Relaxed structures: amorphous As35Ge19S46

A learned potential made each cell by melting and quenching, and set its density. DFT then relaxed only the atoms.

A cell of the glass (As28Ge15S37), relaxed in r2SCAN-D3:
80
Lattice="13.0048 0 0 0 13.0048 0 0 0 13.0048" pbc="T T T"
Ge 6.729 5.11 0.001
As 11.594 8.176 0.036
S 6.912 11.2 0.242
As 5.617 0.099 0.357
S 5.391 3.428 0.569
S 12.444 3.628 0.932
S 8.176 8.459 1.437
S 8.325 5.197 1.571
As 1.463 9.904 1.615
S 3.888 12.545 1.657
Ge 10.133 12.731 1.727
As 12.462 11.4 1.921
Ge 7.49 10.417 2.228
Ge 7.354 6.868 2.724
Ge 5.136 3.928 2.772
S 3.13 2.943 3.021
S 0.586 8.447 3.103
As 0.552 0.197 3.192
S 7.013 0.806 3.182
As 5.004 6.394 3.162
S 9.247 11.279 3.265
Ge 5.166 12.512 3.497
As 11.239 1.195 3.556
S 5.895 10.387 3.784
As 12.125 9.987 3.95
As 6.71 2.716 4.288
S 2.149 5.896 4.477
S 7.956 7.16 4.833
Ge 2.513 3.745 5
As 2.577 10.114 5.09
As 0.57 11.664 5.189
As 3.64 0.227 5.253
S 0.782 2.475 5.375
As 5.978 6.162 5.486
As 10.847 12.81 5.522
As 11.812 6.672 5.744
S 11.006 4.607 5.882
As 5.38 1.805 6.2
S 4.685 7.881 6.242
Ge 1.2 6.779 6.3
S 3.884 11.364 6.518
As 8.514 12.612 6.542
S 4.042 3.553 6.645
S 1.483 8.983 6.771
S 10.877 9.9 6.901
Ge 12.604 3.479 7.143
S 11.55 1.187 7.303
Ge 11.01 7.842 7.764
S 2.117 5.827 8.121
S 8.944 7.08 8.068
Ge 4.006 7.059 8.206
As 9.292 10.804 8.204
Ge 9.477 1.061 8.275
As 7.605 8.885 8.276
S 8.767 3.203 8.356
S 6.52 12.235 8.556
S 5.704 5.898 9.072
As 12.504 7.978 9.747
S 3.901 8.617 9.801
S 5.328 2.617 9.855
Ge 7.45 3.135 10.122
Ge 5.95 0.459 10.163
As 0.359 1.639 10.198
As 12.033 10.384 10.38
As 12.388 3.944 10.5
Ge 5.721 7.568 10.596
S 7.506 8.871 10.557
As 9.609 12.995 10.56
S 8.014 4.968 11.187
S 11.212 6.895 11.237
S 7.905 1.282 11.426
S 1.021 10.501 11.412
S 4.496 12.485 11.491
As 11.623 0.787 11.821
S 1.873 2.101 11.836
S 10.727 10.055 12.17
As 10.891 3.123 12.36
As 1.05 4.138 12.397
As 1.041 8.574 12.593
S 5.318 6.836 12.685

A cell of the glass (As28Ge15S37), relaxed in r2SCAN-D3:
80
Lattice="13.0048 0 0 0 13.0048 0 0 0 13.0048" pbc="T T T"
As 2.989 11.5 0.146
As 4.281 8.403 0.166
As 5.851 6.571 0.281
Ge 5.227 1.498 0.44
S 9.866 2.101 0.41
As 10.942 10.396 0.709
Ge 11.408 6.49 0.788
S 6.063 3.459 1.172
S 12.329 4.484 1.268
As 5.229 11.216 1.267
As 4.369 4.919 1.454
As 9.112 11.675 1.757
S 6.052 0.106 2
As 12.698 0.558 1.951
As 10.4 3.592 2.018
As 1.846 1.795 2.076
As 8.439 7.574 2.432
As 10.884 7.903 2.722
S 2.035 8.281 2.734
Ge 7.915 9.895 2.972
S 5.588 9.963 3.044
As 1.523 10.263 3.335
S 4.655 5.943 3.518
S 2.724 0.402 3.617
As 11.669 2.112 3.593
S 0.742 6.597 3.71
As 10.302 11.784 3.962
S 7.933 4.548 4.249
S 9.797 1.011 4.309
As 10.843 6.133 4.424
S 5.329 2.391 4.633
Ge 5.796 4.546 4.838
As 8.422 6.703 4.752
S 1.885 3.676 4.868
S 8.543 10.746 4.97
Ge 3.2 1.933 5.196
S 2.892 10.564 5.232
As 0.695 7.657 5.662
S 0.176 0.069 5.876
S 11.485 7.486 6.108
S 11.849 3.822 6.656
Ge 1.5 11.451 6.654
Ge 1.069 4.187 6.893
S 5.624 5.483 6.9
S 8.197 2.767 7.009
Ge 9.819 12.84 7.121
S 1.657 6.287 7.239
Ge 3.187 1.407 7.608
As 12.122 0.688 7.805
S 0.253 9.934 7.754
Ge 7.379 4.6 7.98
S 9.204 5.908 8.187
S 5.255 1.571 8.368
S 2.632 12.376 8.354
S 1.898 2.975 8.58
Ge 10.857 4.385 8.597
As 8.603 1.428 8.753
Ge 12.212 11.515 8.905
S 9.961 10.973 8.964
As 4.225 9.247 9.474
S 10.185 2.667 9.848
S 6.174 8.075 9.827
S 12.343 5.224 10.008
S 6.704 4.343 10.172
Ge 4.828 2.549 10.399
S 3.287 5.963 10.502
As 11.219 7.07 10.778
Ge 5.469 6.179 10.885
As 4.597 11.266 10.991
S 0.016 11.355 10.968
As 9.201 11.587 11.009
As 2.815 8.06 11.1
S 6.316 1.132 11.576
S 9.642 9.594 12.027
Ge 11.336 12.255 12.123
S 9.748 6.185 12.313
S 12.784 7.528 12.37
As 6.12 9.901 12.354
As 11.944 1.546 12.778
As 2.853 0.946 12.97

A cell of the glass (As28Ge15S36), relaxed in r2SCAN-D3:
79
Lattice="12.9482 0 0 0 12.9482 0 0 0 12.9482" pbc="T T T"
S 11.901 5.445 0.044
As 1.446 9.299 0.364
As 8.796 4.794 0.544
S 6.531 4.409 0.732
S 11.132 10.481 0.926
S 8.874 7.029 1.03
S 3.052 0.761 1.153
S 2.2 4.658 1.223
As 0.808 0.414 1.252
As 4.388 6.829 1.297
As 12.215 8.534 1.37
S 5.875 8.572 1.474
Ge 8.304 12.355 1.575
As 5.889 5.384 2.685
S 6.579 0.562 2.781
S 3.025 7.645 2.895
S 10.021 0.311 3.045
As 1.674 5.794 3.116
As 5.276 11.768 3.229
As 4.464 3.404 3.299
S 11.504 3.713 3.315
S 8.735 9.885 3.819
Ge 10.79 5.9 3.925
S 12.43 10.587 3.895
Ge 10.336 11.422 4.19
As 8.38 3.233 4.495
S 2.844 4.465 4.511
S 8.648 5.452 4.807
S 4.036 12.775 4.788
Ge 6.828 10.607 4.867
Ge 6.015 2.986 5.25
Ge 11.532 3.209 5.449
S 0.231 1.773 5.855
As 6.44 8.334 5.887
S 12.085 5.349 6.129
Ge 12.652 10.799 6.091
Ge 5.625 0.689 6.189
S 10.549 11.517 6.445
S 7.326 12.185 6.427
As 9.517 2.405 6.589
As 4.082 8.108 6.553
S 5.744 4.694 6.726
As 1.344 12.287 7.114
S 0.428 8.966 7.167
As 3.86 10.413 7.325
As 10.595 6.118 7.65
As 12.339 0.806 7.719
S 3.176 2.291 7.922
As 8.966 4.277 8.062
As 7.423 8.837 8.111
As 4.376 0.449 8.303
Ge 4.583 3.905 8.44
As 1.651 10.292 8.592
Ge 4.623 7.194 8.786
S 6.853 6.899 9.025
As 5.527 10.166 9.221
S 0.178 2.283 9.296
S 3.285 5.519 9.312
S 11.705 5.568 9.549
S 5.923 3.39 10.156
As 10.299 3.877 10.218
Ge 5.659 1.206 10.334
S 4.408 8.693 10.45
As 7.941 0.247 10.82
S 2.261 12.491 10.85
Ge 0.4 0.82 10.906
S 11.961 12.033 10.873
S 8.617 5.018 11.235
As 1.035 7.741 11.43
Ge 6.683 11.145 11.383
S 8.153 9.579 11.917
Ge 3.988 0.307 12.093
As 11.581 7.544 12.142
As 1.094 5.318 12.288
As 7.079 7.715 12.708
S 4.951 11.287 12.724
S 8.401 1.162 12.77
S 0.069 1.962 12.765
Ge 0.006 11.284 12.801

A cell of the glass (As28Ge15S37), relaxed in r2SCAN-D3:
80
Lattice="13.0048 0 0 0 13.0048 0 0 0 13.0048" pbc="T T T"
As 0.538 1.793 0.279
As 10.344 2.735 0.307
S 6.681 0.575 0.464
S 11.682 1.484 1.606
S 9.898 4.523 1.577
S 6.277 4.567 1.704
As 8.361 1.135 1.895
S 9.223 10.833 2.347
Ge 8.083 3.565 2.426
S 5.637 9.586 2.541
S 3.662 2.565 2.89
S 8.416 7.402 3.19
S 0.629 4.726 3.299
S 3.91 6.245 3.413
As 10.712 7.156 3.419
S 2.146 8.869 3.401
Ge 7.716 9.499 3.391
Ge 4.977 4.298 3.505
S 7.35 0.539 3.835
As 0.511 10.394 3.911
Ge 1.83 3.073 4.074
S 0.775 1.092 4.192
Ge 4.071 9.841 4.217
Ge 8.92 12.032 4.209
S 3.606 12.055 4.369
S 8.434 3.831 4.598
As 2.123 6.033 4.818
As 11.468 9.106 4.777
S 10.938 12.475 5.195
As 11.819 1.615 5.278
S 7.895 10.45 5.419
As 6.41 3.924 5.554
As 10.755 5.843 5.563
S 2.597 4.065 5.934
As 6.613 6.411 6.049
S 0.725 10.669 6.155
As 12.525 7.499 6.291
Ge 2.601 11.852 6.352
As 4.777 8.965 6.49
As 8.95 7.108 6.689
S 3.393 7.342 6.951
S 2.144 0.697 7.527
Ge 12.924 1.086 7.5
Ge 9.237 0.238 7.578
S 9.554 2.319 7.578
S 3.97 10.746 7.713
S 11.6 8.427 8.145
Ge 6.53 6.041 8.47
S 0.089 3.001 8.692
S 5.283 4.19 8.684
S 7.619 10.053 8.651
S 11.724 12.509 8.666
As 8.98 5.758 8.782
As 2.21 5.282 9.34
As 0.504 8.551 9.394
S 6.645 0.155 9.819
As 5.555 7.904 9.763
As 11.305 3.066 10.082
As 9.389 10.055 10.061
As 6.209 10.938 10.217
As 0.168 6.255 10.29
As 9.164 7.583 10.508
Ge 11.506 0.696 10.578
Ge 3.7 6.638 10.693
Ge 5.42 3.463 10.765
S 3.896 1.91 10.867
S 12.487 9.711 11.094
S 7.636 3.216 11.219
Ge 2.376 3.642 11.356
Ge 7.73 0.989 11.548
S 0.341 0.173 11.716
As 7.033 7.761 11.748
S 9.711 12.896 11.744
As 7.807 10.18 12.017
S 2.665 8.089 12.061
As 12.386 3.696 12.231
S 4.368 4.948 12.18
S 10.288 7.076 12.388
As 0.932 6.71 12.595
As 12.119 8.443 12.864

A cell of the glass (As28Ge16S37), relaxed in r2SCAN-D3:
81
Lattice="13.0569 0 0 0 13.0569 0 0 0 13.0569" pbc="T T T"
S 9.952 11.882 0.256
S 2.974 9.759 0.481
S 0.563 1.271 0.702
S 7.99 5.351 0.803
Ge 7.88 12.311 0.941
As 1.194 4.991 1.061
As 10.141 4.937 1.481
Ge 10.496 7.359 1.516
S 8.648 8.579 1.844
As 0.107 10.884 2.035
S 7.586 1.173 2.064
Ge 10.803 11.616 2.312
As 2.026 1.21 2.431
As 6.939 10.85 2.666
As 3.954 6.91 2.783
S 1.966 5.847 3.012
S 10.831 0.625 3.182
S 11.915 7.751 3.188
As 9.135 10.053 3.495
As 0.382 2.609 3.667
S 9.985 4.732 3.705
S 3.685 8.953 3.664
As 1.21 12.263 3.699
As 6.536 0.067 3.751
Ge 11.433 6.156 4.733
As 12.425 0.573 4.751
As 3.972 3.444 4.905
Ge 4.544 5.852 4.92
S 6.709 6.317 5.342
S 8.118 12.984 5.388
As 1.571 3.755 5.49
S 3.777 0.223 5.712
Ge 3.026 8.764 5.802
As 7.381 1.993 5.877
S 0.878 9.41 5.951
S 3.067 6.622 6.384
As 6.543 9.698 6.456
S 5.818 1.285 7.175
S 9.84 10.941 7.208
As 0.817 11.287 7.183
As 1.418 2.035 7.283
Ge 4.628 3.272 7.255
As 7.147 7.425 7.264
Ge 3.224 11.912 7.304
S 10.628 3.35 7.434
As 4.349 9.786 7.539
S 11.016 7.736 8.19
As 7.769 11.107 8.174
S 6.176 4.435 8.336
Ge 12.674 3.352 8.382
S 0.573 5.364 8.382
S 2.931 3.075 8.633
As 5.301 6.517 8.797
Ge 10.426 9.729 8.986
S 3.474 12.952 9.295
S 8.667 1.118 9.403
Ge 9.999 2.911 9.542
Ge 12.651 7 9.496
S 1.498 8.182 9.468
Ge 0.893 10.325 9.47
S 8.402 9.731 9.907
S 9.101 4.817 10.295
S 12.039 2.576 10.391
S 11.913 10.633 10.393
S 4.579 9.756 10.495
Ge 2.908 11.279 10.637
S 6.481 6.797 10.725
Ge 7.712 1.259 11.417
As 2.974 5.767 11.403
S 6.238 2.929 11.636
As 12.144 6.225 11.769
S 6.785 12.408 12.024
Ge 8.135 3.978 12.136
As 5.016 6.77 12.466
S 11.083 8.079 12.538
S 9.362 2.162 12.658
As 1.256 7.019 12.69
As 5.018 9.299 12.674
S 2.942 4.116 12.988
As 2.943 11.952 12.999
As 0.466 12.233 13.03

A cell of the glass (As28Ge15S37), relaxed in r2SCAN-D3:
80
Lattice="13.0048 0 0 0 13.0048 0 0 0 13.0048" pbc="T T T"
Ge 10.166 11.948 0.313
As 1.614 0.061 0.364
As 12.593 10.008 0.639
S 8.127 11.05 0.777
S 4.576 11.429 0.909
Ge 8.273 1.681 1.135
S 8.137 3.886 1.403
As 3.723 0.467 1.596
As 0.258 1.647 1.678
S 12.29 6.539 1.853
S 11.267 11.212 2.105
S 1.903 3.119 2.241
As 4.849 7.295 2.193
S 4.344 5.104 2.561
As 10.195 6.47 2.735
S 7.034 7.17 2.836
As 8.575 1.144 3.51
As 0.318 0.154 3.674
As 7.936 3.58 3.653
As 2.803 12.473 3.701
S 6.506 0.274 3.967
S 3.679 8.011 4.016
As 8.856 9.676 3.992
As 10.142 4.571 4.371
Ge 1.978 2.884 4.468
Ge 3.859 5.861 4.601
As 10.511 7.935 4.691
S 0.058 1.913 5.076
Ge 7.087 6.997 5.091
S 9.909 11.335 5.093
S 2.017 4.947 5.438
As 3.283 1.074 5.471
As 6.931 9.429 5.534
As 5.686 1.675 5.551
S 5.525 5.641 6.038
As 9.254 6.258 5.978
S 1.144 9.945 6.304
S 9.218 1.788 6.631
Ge 9.377 11.153 7.24
As 5.708 12.92 7.337
As 12.27 9.249 7.534
S 8.066 9.344 7.5
S 12.177 5.671 7.705
Ge 8.128 0.183 7.8
Ge 0.304 3.474 7.983
S 4.326 9.566 8.134
Ge 1.39 6.535 8.191
Ge 2.189 10.195 8.241
S 3.644 2.719 8.289
S 11.315 11.132 8.386
Ge 9.805 2.48 8.699
S 1.788 12.314 8.765
S 9.011 4.525 8.895
S 11.895 2.188 9.277
S 10.379 7.814 9.341
As 5.035 1.24 9.353
S 0.691 8.804 9.359
Ge 10.824 5.617 9.708
S 8.667 0.922 9.836
S 4.605 5.869 9.783
S 1.236 4.862 9.926
Ge 3.336 4.074 10.028
As 7.117 7.685 10.195
Ge 5.357 9.481 10.184
As 3.333 12.672 10.367
S 6.37 11.49 10.59
As 9.162 9.006 10.825
As 1.91 1.469 11.362
S 3.689 8.868 11.567
S 3.548 2.971 11.938
As 11.546 4.908 11.851
As 4.292 6.705 11.893
S 11.611 11.066 11.857
S 9.43 5.616 12.144
S 6.478 7.062 12.277
S 6.51 1.265 12.822
Ge 6.405 12.06 12.798
As 11.995 7.627 12.87
S 10.155 1.128 13.001
As 9.546 7.781 12.965
